Relaxed structures from a DFT study of CH3C(C)OH adsorbed on Rh(111)

They can include metastable forms and reference structures, such as a clean host or a free molecule. Learned potentials proposed many of the starting structures, and made any amorphous part.

A slab (C3H4ORh64), relaxed in rev-vdW-DF2 with the first 32 atoms held:
72
Lattice="10.7803 0 0 -5.3901 9.336 0 0 0 25" pbc="T T F"
Rh 0 1.556 6
Rh 2.695 1.556 6
Rh 5.39 1.556 6
Rh 8.085 1.556 6
Rh -1.347 3.89 6
Rh 1.347 3.89 6
Rh 4.043 3.89 6
Rh 6.738 3.89 6
Rh -2.695 6.224 6
Rh 0 6.224 6
Rh 2.695 6.224 6
Rh 5.39 6.224 6
Rh -4.043 8.558 6
Rh -1.348 8.558 6
Rh 1.348 8.558 6
Rh 4.043 8.558 6
Rh 1.347 0.778 8.2
Rh 4.043 0.778 8.2
Rh 6.738 0.778 8.2
Rh 9.433 0.778 8.2
Rh 0 3.112 8.2
Rh 2.695 3.112 8.2
Rh 5.39 3.112 8.2
Rh 8.085 3.112 8.2
Rh -1.347 5.446 8.2
Rh 1.347 5.446 8.2
Rh 4.043 5.446 8.2
Rh 6.738 5.446 8.2
Rh -2.695 7.78 8.2
Rh 0 7.78 8.2
Rh 2.695 7.78 8.2
Rh 5.39 7.78 8.2
Rh 2.69 0.007 10.363
Rh 5.386 0.005 10.372
Rh 8.081 0.002 10.366
Rh 10.772 0.005 10.367
Rh -1.35 2.339 10.366
Rh 1.352 2.337 10.369
Rh 4.032 2.338 10.362
Rh 6.73 2.34 10.365
Rh 0.006 4.672 10.371
Rh 2.688 4.666 10.354
Rh 5.375 4.672 10.369
Rh 8.079 4.671 10.373
Rh -1.346 7.002 10.362
Rh 1.35 6.998 10.377
Rh 4.034 6.997 10.38
Rh 6.73 7.004 10.358
Rh 2.689 1.524 12.529
Rh -0.008 1.568 12.537
Rh 5.382 1.563 12.54
Rh 8.078 1.564 12.531
Rh -1.357 3.892 12.538
Rh 6.732 3.897 12.543
Rh -2.704 6.23 12.532
Rh 5.414 6.249 12.526
Rh -0.042 6.252 12.527
Rh -4.05 8.561 12.529
Rh -1.357 8.564 12.53
Rh 1.34 8.576 12.536
Rh 4.036 8.574 12.536
Rh 1.298 3.875 12.623
Rh 4.084 3.865 12.618
Rh 2.685 6.273 12.605
C 2.692 4.628 13.796
H 4.661 5.226 14.994
C 2.769 5.385 14.983
H 0.667 5.707 15.251
O 3.951 5.579 15.591
C 1.605 5.815 15.81
H 1.73 6.859 16.13
H 1.56 5.187 16.716

A slab (C3H4ORh64), relaxed in rev-vdW-DF2 with the first 32 atoms held:
72
Lattice="10.7803 0 0 -5.3901 9.336 0 0 0 25" pbc="T T F"
Rh 0 1.556 6
Rh 2.695 1.556 6
Rh 5.39 1.556 6
Rh 8.085 1.556 6
Rh -1.347 3.89 6
Rh 1.347 3.89 6
Rh 4.043 3.89 6
Rh 6.738 3.89 6
Rh -2.695 6.224 6
Rh 0 6.224 6
Rh 2.695 6.224 6
Rh 5.39 6.224 6
Rh -4.043 8.558 6
Rh -1.348 8.558 6
Rh 1.348 8.558 6
Rh 4.043 8.558 6
Rh 1.347 0.778 8.2
Rh 4.043 0.778 8.2
Rh 6.738 0.778 8.2
Rh 9.433 0.778 8.2
Rh 0 3.112 8.2
Rh 2.695 3.112 8.2
Rh 5.39 3.112 8.2
Rh 8.085 3.112 8.2
Rh -1.347 5.446 8.2
Rh 1.347 5.446 8.2
Rh 4.043 5.446 8.2
Rh 6.738 5.446 8.2
Rh -2.695 7.78 8.2
Rh 0 7.78 8.2
Rh 2.695 7.78 8.2
Rh 5.39 7.78 8.2
Rh 2.688 0.002 10.359
Rh 5.391 0 10.362
Rh 1.34 2.338 10.367
Rh 4.038 2.341 10.363
Rh 6.734 2.336 10.372
Rh 9.43 2.333 10.367
Rh -0.002 4.671 10.366
Rh 2.699 4.679 10.377
Rh 5.385 4.678 10.375
Rh 8.08 4.671 10.365
Rh -1.353 7.004 10.371
Rh 1.349 7.009 10.365
Rh 4.032 7.007 10.354
Rh 6.726 7.002 10.373
Rh 2.689 9.331 10.364
Rh 5.383 9.327 10.376
Rh -0.006 1.56 12.542
Rh 2.689 1.56 12.529
Rh 5.381 1.562 12.531
Rh 8.083 1.558 12.539
Rh -1.351 3.892 12.531
Rh 1.337 3.892 12.538
Rh 4.041 3.86 12.527
Rh 6.741 3.882 12.538
Rh -2.689 6.225 12.538
Rh -0.001 6.224 12.538
Rh -4.015 8.574 12.526
Rh -1.358 8.562 12.53
Rh 1.303 8.583 12.528
Rh 2.648 6.207 12.624
Rh 5.431 6.2 12.604
Rh 4.032 8.61 12.619
C 4.008 7.021 13.798
C 4.692 6.721 14.993
H 5.493 8.442 14.995
H 3.936 4.734 15.261
O 5.443 7.655 15.598
C 4.49 5.498 15.82
H 5.46 5.095 16.146
H 3.919 5.77 16.724

A slab (C3H4ORh64), relaxed in rev-vdW-DF2 with the first 32 atoms held:
72
Lattice="10.7803 0 0 -5.3901 9.336 0 0 0 25" pbc="T T F"
Rh 0 1.556 6
Rh 2.695 1.556 6
Rh 5.39 1.556 6
Rh 8.085 1.556 6
Rh -1.347 3.89 6
Rh 1.347 3.89 6
Rh 4.043 3.89 6
Rh 6.738 3.89 6
Rh -2.695 6.224 6
Rh 0 6.224 6
Rh 2.695 6.224 6
Rh 5.39 6.224 6
Rh -4.043 8.558 6
Rh -1.348 8.558 6
Rh 1.348 8.558 6
Rh 4.043 8.558 6
Rh 1.347 0.778 8.2
Rh 4.043 0.778 8.2
Rh 6.738 0.778 8.2
Rh 9.433 0.778 8.2
Rh 0 3.112 8.2
Rh 2.695 3.112 8.2
Rh 5.39 3.112 8.2
Rh 8.085 3.112 8.2
Rh -1.347 5.446 8.2
Rh 1.347 5.446 8.2
Rh 4.043 5.446 8.2
Rh 6.738 5.446 8.2
Rh -2.695 7.78 8.2
Rh 0 7.78 8.2
Rh 2.695 7.78 8.2
Rh 5.39 7.78 8.2
Rh -0.001 0.005 10.363
Rh 2.698 0.002 10.371
Rh 5.382 0.005 10.366
Rh 8.076 0.006 10.367
Rh 1.347 2.334 10.38
Rh 4.043 2.329 10.372
Rh 6.735 2.34 10.36
Rh 9.428 2.34 10.369
Rh -0.008 4.67 10.368
Rh 2.691 4.666 10.364
Rh 5.383 4.667 10.368
Rh 8.08 4.672 10.369
Rh -4.045 7.009 10.367
Rh -1.353 7 10.357
Rh 1.337 7.007 10.367
Rh 4.036 7.006 10.363
Rh -0.016 1.562 12.532
Rh 8.059 1.563 12.533
Rh -1.361 3.898 12.535
Rh 1.333 3.903 12.533
Rh 4.027 3.936 12.535
Rh 6.721 3.888 12.53
Rh -2.702 6.24 12.533
Rh -0.02 6.243 12.534
Rh 2.684 6.228 12.528
Rh 5.386 6.227 12.53
Rh -4.091 8.546 12.534
Rh 1.377 8.541 12.538
Rh 4.035 8.566 12.528
Rh 2.639 1.59 12.627
Rh 5.401 1.567 12.632
Rh -1.35 8.542 12.627
C 4.062 0.769 13.845
C 3.374 1.066 15.032
H -2.825 8.686 15.027
H 4.141 3.047 15.307
O 2.611 0.138 15.629
C 3.569 2.292 15.858
H 2.595 2.706 16.157
H 4.116 2.021 16.776

A slab (C3H4ORh64), relaxed in rev-vdW-DF2 with the first 32 atoms held:
72
Lattice="10.7803 0 0 -5.3901 9.336 0 0 0 25" pbc="T T F"
Rh 0 1.556 6
Rh 2.695 1.556 6
Rh 5.39 1.556 6
Rh 8.085 1.556 6
Rh -1.347 3.89 6
Rh 1.347 3.89 6
Rh 4.043 3.89 6
Rh 6.738 3.89 6
Rh -2.695 6.224 6
Rh 0 6.224 6
Rh 2.695 6.224 6
Rh 5.39 6.224 6
Rh -4.043 8.558 6
Rh -1.348 8.558 6
Rh 1.348 8.558 6
Rh 4.043 8.558 6
Rh 1.347 0.778 8.2
Rh 4.043 0.778 8.2
Rh 6.738 0.778 8.2
Rh 9.433 0.778 8.2
Rh 0 3.112 8.2
Rh 2.695 3.112 8.2
Rh 5.39 3.112 8.2
Rh 8.085 3.112 8.2
Rh -1.347 5.446 8.2
Rh 1.347 5.446 8.2
Rh 4.043 5.446 8.2
Rh 6.738 5.446 8.2
Rh -2.695 7.78 8.2
Rh 0 7.78 8.2
Rh 2.695 7.78 8.2
Rh 5.39 7.78 8.2
Rh -0.001 0.011 10.382
Rh 2.685 0.012 10.37
Rh 5.382 0.004 10.364
Rh 8.081 0.003 10.366
Rh -1.343 2.335 10.375
Rh 1.346 2.34 10.353
Rh 4.034 2.341 10.363
Rh 6.733 2.335 10.371
Rh -2.695 4.668 10.358
Rh -0.002 4.66 10.37
Rh 2.694 4.662 10.369
Rh 5.381 4.669 10.363
Rh -4.048 7.01 10.362
Rh -1.353 7.005 10.373
Rh 1.342 7.001 10.367
Rh 4.033 7.006 10.368
Rh 5.379 1.56 12.539
Rh 8.067 1.554 12.537
Rh -1.395 3.913 12.527
Rh 4.068 3.911 12.529
Rh 6.729 3.894 12.53
Rh -2.705 6.23 12.532
Rh -0.007 6.228 12.541
Rh 2.683 6.225 12.539
Rh 5.383 6.227 12.529
Rh -4.051 8.528 12.527
Rh -1.353 8.558 12.539
Rh 1.338 8.56 12.531
Rh 4.024 8.554 12.535
Rh -0.047 1.54 12.604
Rh 2.734 1.533 12.622
Rh 1.337 3.942 12.619
C 1.381 2.352 13.798
C 0.688 2.056 14.989
H -0.097 3.784 14.995
H 1.433 0.065 15.261
O -0.056 2.994 15.595
C 0.878 0.831 15.817
H -0.097 0.431 16.131
H 1.442 1.1 16.726

A slab (C3H4ORh64), relaxed in rev-vdW-DF2 with the first 32 atoms held:
72
Lattice="10.7803 0 0 -5.3901 9.336 0 0 0 25" pbc="T T F"
Rh 0 1.556 6
Rh 2.695 1.556 6
Rh 5.39 1.556 6
Rh 8.085 1.556 6
Rh -1.347 3.89 6
Rh 1.347 3.89 6
Rh 4.043 3.89 6
Rh 6.738 3.89 6
Rh -2.695 6.224 6
Rh 0 6.224 6
Rh 2.695 6.224 6
Rh 5.39 6.224 6
Rh -4.043 8.558 6
Rh -1.348 8.558 6
Rh 1.348 8.558 6
Rh 4.043 8.558 6
Rh 1.347 0.778 8.2
Rh 4.043 0.778 8.2
Rh 6.738 0.778 8.2
Rh 9.433 0.778 8.2
Rh 0 3.112 8.2
Rh 2.695 3.112 8.2
Rh 5.39 3.112 8.2
Rh 8.085 3.112 8.2
Rh -1.347 5.446 8.2
Rh 1.347 5.446 8.2
Rh 4.043 5.446 8.2
Rh 6.738 5.446 8.2
Rh -2.695 7.78 8.2
Rh 0 7.78 8.2
Rh 2.695 7.78 8.2
Rh 5.39 7.78 8.2
Rh 0.005 0.004 10.368
Rh 2.685 0.004 10.363
Rh 5.383 0.005 10.364
Rh 8.083 0.006 10.367
Rh -1.342 2.339 10.37
Rh 1.342 2.332 10.353
Rh 4.027 2.337 10.37
Rh 6.733 2.337 10.373
Rh -2.696 4.668 10.358
Rh 0.002 4.664 10.375
Rh 2.685 4.663 10.382
Rh 5.381 4.669 10.362
Rh -4.048 7.009 10.363
Rh -1.351 7.005 10.371
Rh 1.343 7.005 10.366
Rh 4.034 7.008 10.368
Rh 5.387 1.561 12.539
Rh 8.078 1.561 12.541
Rh -1.391 3.92 12.526
Rh 4.064 3.913 12.527
Rh 6.727 3.896 12.532
Rh -2.703 6.23 12.53
Rh -0.008 6.241 12.537
Rh 2.689 6.242 12.535
Rh 5.384 6.228 12.529
Rh -4.048 8.526 12.529
Rh -1.356 8.566 12.539
Rh 1.341 8.566 12.531
Rh 4.035 8.568 12.539
Rh -0.051 1.539 12.618
Rh 2.734 1.534 12.622
Rh 1.338 3.94 12.604
C 1.348 2.297 13.797
H -0.632 2.865 14.99
C 1.257 3.05 14.985
H 3.354 3.4 15.257
O 0.072 3.226 15.591
C 2.413 3.501 15.812
H 2.273 4.547 16.122
H 2.461 2.882 16.723
